Relaxed surfaces of CuMg4O5 (I4/mmm)

Miller indices refer to the conventional cell with roughly a = 3.0 Å, c = 21.3 Å. A slab's termination, or an adsorbate's site, needn't be the most stable one. Unless it was free, the lattice is the bulk crystal's, which may come from another functional.

A (001) slab (1 Cu, 4 Mg and 5 O atoms), relaxed in RPBE with the first 2 atoms held:
10
Lattice="3.0481 0 0 0 3.0481 0 0 0 22.9254" pbc="T T F"
Mg 0 0 11.445
O 1.524 1.524 11.437
Cu 0 0 7.065
O 1.524 1.524 7.093
O 0 0 9.309
Mg 1.524 1.524 9.258
O 0 0 13.584
Mg 1.524 1.524 13.592
Mg 0 0 15.706
O 1.524 1.524 15.76

A (001) slab with H added as an adsorbate (4 Cu, 1 H, 16 Mg and 20 O atoms), relaxed in RPBE with the first 24 atoms held:
41
Lattice="6.0962 0 0 0 6.0962 0 0 0 22.9254" pbc="T T F"
O 1.524 1.524 5.915
O 4.572 1.524 5.915
O 1.524 4.572 5.915
O 4.572 4.572 5.915
Mg 0 0 5.969
Mg 3.048 0 5.969
Mg 0 3.048 5.969
Mg 3.048 3.048 5.969
O 0 0 8.091
O 3.048 0 8.091
Mg 1.524 1.524 8.084
Mg 4.572 1.524 8.084
O 0 3.048 8.091
O 3.048 3.048 8.091
Mg 1.524 4.572 8.084
Mg 4.572 4.572 8.084
Mg 0 0 10.23
Mg 3.048 0 10.23
O 1.524 1.524 10.238
O 4.572 1.524 10.238
Mg 0 3.048 10.23
Mg 3.048 3.048 10.23
O 1.524 4.572 10.238
O 4.572 4.572 10.238
Mg 1.524 1.524 12.314
O 0.015 0.015 12.378
O 3.034 0.015 12.377
O 0.015 3.034 12.377
O 3.033 3.033 12.377
Mg 4.572 4.572 12.4
Mg 4.572 1.524 12.453
Mg 1.524 4.572 12.453
O 4.574 1.523 14.637
O 1.523 4.574 14.637
O 4.571 4.571 14.603
Cu 3.115 3.115 14.676
Cu 6.03 3.115 14.675
Cu 3.115 6.03 14.675
Cu 6.03 6.03 14.674
O 1.529 1.529 15.039
H 1.526 1.526 16.013

A (001) slab (4 Cu, 16 Mg and 20 O atoms), relaxed in RPBE with the first 24 atoms held:
40
Lattice="6.0962 0 0 0 6.0962 0 0 0 22.9254" pbc="T T F"
O 1.524 1.524 5.915
O 4.572 1.524 5.915
O 1.524 4.572 5.915
O 4.572 4.572 5.915
Mg 0 0 5.969
Mg 3.048 0 5.969
Mg 0 3.048 5.969
Mg 3.048 3.048 5.969
O 0 0 8.091
O 3.048 0 8.091
Mg 1.524 1.524 8.084
Mg 4.572 1.524 8.084
O 0 3.048 8.091
O 3.048 3.048 8.091
Mg 1.524 4.572 8.084
Mg 4.572 4.572 8.084
Mg 0 0 10.23
Mg 3.048 0 10.23
O 1.524 1.524 10.238
O 4.572 1.524 10.238
Mg 0 3.048 10.23
Mg 3.048 3.048 10.23
O 1.524 4.572 10.238
O 4.572 4.572 10.238
O 0 0 12.368
O 3.048 0 12.363
Mg 1.534 1.534 12.421
Mg 4.582 1.514 12.421
O 0 3.048 12.363
O 3.048 3.048 12.366
Mg 1.514 4.582 12.421
Mg 4.562 4.562 12.422
Cu 0 0 14.592
Cu 3.047 0 14.627
O 4.711 1.385 14.581
O 1.662 1.662 14.582
Cu 0 3.047 14.627
Cu 3.048 3.048 14.599
O 4.433 4.433 14.582
O 1.385 4.711 14.581

A (001) slab with OH added as an adsorbate (4 Cu, 1 H, 16 Mg and 21 O atoms), relaxed in RPBE with the first 24 atoms held:
42
Lattice="6.0962 0 0 0 6.0962 0 0 0 22.9254" pbc="T T F"
O 1.524 1.524 5.915
O 4.572 1.524 5.915
O 1.524 4.572 5.915
O 4.572 4.572 5.915
Mg 0 0 5.969
Mg 3.048 0 5.969
Mg 0 3.048 5.969
Mg 3.048 3.048 5.969
O 0 0 8.091
O 3.048 0 8.091
Mg 1.524 1.524 8.084
Mg 4.572 1.524 8.084
O 0 3.048 8.091
O 3.048 3.048 8.091
Mg 1.524 4.572 8.084
Mg 4.572 4.572 8.084
Mg 0 0 10.23
Mg 3.048 0 10.23
O 1.524 1.524 10.238
O 4.572 1.524 10.238
Mg 0 3.048 10.23
Mg 3.048 3.048 10.23
O 1.524 4.572 10.238
O 4.572 4.572 10.238
O 3.045 3.042 12.271
Mg 4.532 1.544 12.433
Mg 1.543 1.565 12.437
O 6.094 3.052 12.354
Mg 1.566 4.549 12.43
Mg 4.553 4.531 12.428
O 3.048 6.095 12.356
O 0.008 0.005 12.582
O 4.281 1.5 14.54
O 4.572 4.299 14.538
O 1.825 4.555 14.542
Cu 0.052 0.048 14.616
O 1.469 1.806 14.572
Cu 6.085 3.084 14.614
Cu 3.099 6.041 14.609
Cu 3.045 3.024 14.656
O 0.006 6.078 16.441
H 0.589 0.682 16.787

A (001) slab (4 Cu, 16 Mg and 20 O atoms), relaxed in RPBE with the first 24 atoms held:
40
Lattice="6.0962 0 0 0 6.0962 0 0 0 22.9254" pbc="T T F"
O 1.524 1.524 5.915
O 4.572 1.524 5.915
O 1.524 4.572 5.915
O 4.572 4.572 5.915
Mg 0 0 5.969
Mg 3.048 0 5.969
Mg 0 3.048 5.969
Mg 3.048 3.048 5.969
O 0 0 8.091
O 3.048 0 8.091
Mg 1.524 1.524 8.084
Mg 4.572 1.524 8.084
O 0 3.048 8.091
O 3.048 3.048 8.091
Mg 1.524 4.572 8.084
Mg 4.572 4.572 8.084
Mg 0 0 10.23
Mg 3.048 0 10.23
O 1.524 1.524 10.238
O 4.572 1.524 10.238
Mg 0 3.048 10.23
Mg 3.048 3.048 10.23
O 1.524 4.572 10.238
O 4.572 4.572 10.238
O 3.054 0.005 12.363
Mg 1.504 1.524 12.426
Mg 4.552 1.524 12.426
O 0.005 3.042 12.364
O 3.044 3.053 12.364
Mg 1.546 4.573 12.427
Mg 4.593 4.572 12.426
O 6.092 6.09 12.365
Cu 3.017 0.079 14.603
O 1.216 1.479 14.575
O 4.265 1.572 14.575
Cu 6.066 2.972 14.602
Cu 3.082 3.128 14.602
O 4.88 4.527 14.575
O 1.834 4.619 14.576
Cu 0.031 6.021 14.601

A (001) slab with N added as an adsorbate (4 Cu, 16 Mg, 1 N and 20 O atoms), relaxed in RPBE with the first 24 atoms held:
41
Lattice="6.0962 0 0 0 6.0962 0 0 0 22.9254" pbc="T T F"
O 1.524 1.524 5.915
O 4.572 1.524 5.915
O 1.524 4.572 5.915
O 4.572 4.572 5.915
Mg 0 0 5.969
Mg 3.048 0 5.969
Mg 0 3.048 5.969
Mg 3.048 3.048 5.969
O 0 0 8.091
O 3.048 0 8.091
Mg 1.524 1.524 8.084
Mg 4.572 1.524 8.084
O 0 3.048 8.091
O 3.048 3.048 8.091
Mg 1.524 4.572 8.084
Mg 4.572 4.572 8.084
Mg 0 0 10.23
Mg 3.048 0 10.23
O 1.524 1.524 10.238
O 4.572 1.524 10.238
Mg 0 3.048 10.23
Mg 3.048 3.048 10.23
O 1.524 4.572 10.238
O 4.572 4.572 10.238
Mg 4.572 4.576 12.284
Mg 1.524 1.514 12.411
Mg 4.572 1.541 12.449
O 3.062 3.068 12.366
O 6.083 3.068 12.366
O 3.072 6.074 12.409
O 6.073 6.074 12.409
Mg 1.524 4.564 12.506
O 1.524 1.407 14.524
O 4.572 1.778 14.56
Cu 0.055 2.988 14.681
Cu 2.993 2.988 14.681
O 1.524 4.359 14.66
Cu 0.025 0.168 14.762
Cu 3.023 0.168 14.762
N 4.572 5.388 15.371
O 4.572 4.148 15.585

A (001) slab with N added as an adsorbate (4 Cu, 16 Mg, 1 N and 20 O atoms), relaxed in RPBE with the first 24 atoms held:
41
Lattice="6.0962 0 0 0 6.0962 0 0 0 22.9254" pbc="T T F"
O 1.524 1.524 5.915
O 4.572 1.524 5.915
O 1.524 4.572 5.915
O 4.572 4.572 5.915
Mg 0 0 5.969
Mg 3.048 0 5.969
Mg 0 3.048 5.969
Mg 3.048 3.048 5.969
O 0 0 8.091
O 3.048 0 8.091
Mg 1.524 1.524 8.084
Mg 4.572 1.524 8.084
O 0 3.048 8.091
O 3.048 3.048 8.091
Mg 1.524 4.572 8.084
Mg 4.572 4.572 8.084
Mg 0 0 10.23
Mg 3.048 0 10.23
O 1.524 1.524 10.238
O 4.572 1.524 10.238
Mg 0 3.048 10.23
Mg 3.048 3.048 10.23
O 1.524 4.572 10.238
O 4.572 4.572 10.238
O 0.013 0.013 12.335
Mg 1.514 1.514 12.303
O 3.033 0.011 12.397
O 0.011 3.033 12.397
O 3.034 3.034 12.399
Mg 4.583 4.583 12.404
Mg 4.592 1.502 12.465
Mg 1.502 4.592 12.465
Cu 6.038 3.102 14.567
O 4.575 4.575 14.614
Cu 3.102 6.038 14.567
O 4.606 1.45 14.652
O 1.668 1.668 14.745
Cu 3.162 3.162 14.728
O 1.45 4.606 14.652
Cu 5.948 5.948 15.021
N 1.068 1.068 15.706

A (110) slab (5 Cu, 20 Mg and 25 O atoms, net moment 5 μB), relaxed in r2SCAN:
50
Lattice="4.2201 0 0 -2.1101 10.4378 0 0 0 22.7602" pbc="T T F"
Cu 0 0 7.029
O 2.11 0 7.077
Mg 2.11 2.041 7.18
O 0 2.056 7.153
Mg 0 4.169 7.196
O 2.11 4.162 7.156
O 0 6.275 7.156
Mg 2.11 6.269 7.196
Mg 0 8.396 7.18
O 2.11 8.382 7.153
Cu 2.11 0 9.241
Mg 0 2.032 9.263
O 2.11 2.062 9.273
O 0 4.162 9.278
Mg 2.11 4.169 9.272
Mg 0 6.269 9.272
O 2.11 6.275 9.278
O 0 8.376 9.273
Mg 2.11 8.406 9.263
O 0 0 9.401
Cu 0 0 11.38
O 2.11 0 11.38
Mg 2.11 2.045 11.38
O 0 2.09 11.38
Mg 0 4.17 11.38
O 2.11 4.164 11.38
O 0 6.274 11.38
Mg 2.11 6.267 11.38
O 2.11 8.348 11.38
Mg 0 8.393 11.38
O 0 0 13.36
Cu 2.11 0 13.519
Mg 0 2.032 13.497
O 2.11 2.062 13.487
O 0 4.162 13.482
Mg 2.11 4.169 13.488
Mg 0 6.269 13.488
O 2.11 6.275 13.482
O 0 8.376 13.487
Mg 2.11 8.406 13.497
Mg 2.11 2.041 15.58
O 0 2.056 15.607
Mg 0 4.169 15.564
O 2.11 4.162 15.604
O 0 6.275 15.604
Mg 2.11 6.269 15.564
Mg 0 8.396 15.58
O 2.11 8.382 15.607
Cu 0 0 15.731
O 2.11 0 15.683

A (001) slab (1 Cu, 4 Mg and 5 O atoms, net moment 0.8 μB), relaxed in r2SCAN with the first 2 atoms held:
10
Lattice="2.9841 0 0 0 2.9841 0 0 0 22.7091" pbc="T T F"
Mg 0 0 11.333
O 1.492 1.492 11.327
Cu 0 0 7.066
O 1.492 1.492 7.09
O 0 0 9.243
Mg 1.492 1.492 9.207
O 0 0 13.426
Mg 1.492 1.492 13.432
Mg 0 0 15.505
O 1.492 1.492 15.55
